Relaxed structures from a DFT study of the gas-phase ligand exchange HfCl4 + AlH(CH3)2 → HfHCl3 + Al(CH3)2Cl

They can include metastable forms and fragments. Learned potentials proposed many of the starting structures.

An intermediate (1 Al, 2 C, 4 Cl, 7 H and 1 Hf atoms, singlet), relaxed in ωB97X-D3(BJ):
15
pbc="F F F"
Hf -1.387 -1.795 -0.972
Cl -1.968 0.329 0.167
Cl -3.67 -2.246 -1.23
Cl -0.632 -3.606 0.262
Cl -0.613 -1.77 -3.156
Al 0.361 0.518 0.28
C 0.867 1.931 -0.951
H 1.959 1.954 -1.109
H 0.574 2.924 -0.57
H 0.396 1.802 -1.939
C 0.853 0.267 2.142
H 1.944 0.146 2.256
H 0.556 1.133 2.758
H 0.376 -0.628 2.574
H 0.382 -0.959 -0.513

An intermediate (1 Al, 2 C, 4 Cl, 7 H and 1 Hf atoms, singlet), relaxed in ωB97X-D3(BJ):
15
pbc="F F F"
Hf -0.229 -0.634 1.968
Cl -1.462 0.784 3.375
Cl -1.635 -2.46 1.59
Cl 1.437 -1.55 3.308
Cl 1.305 1.359 1.202
Al 0.591 0.15 -0.545
C 1.346 0.405 -2.3
H 1.147 1.423 -2.672
H 0.921 -0.307 -3.027
H 2.438 0.26 -2.288
C -1.372 0.355 -0.182
H -1.455 1.37 -0.617
H -1.888 -0.351 -0.852
H -2.012 0.438 0.713
H 0.868 -1.242 0.327
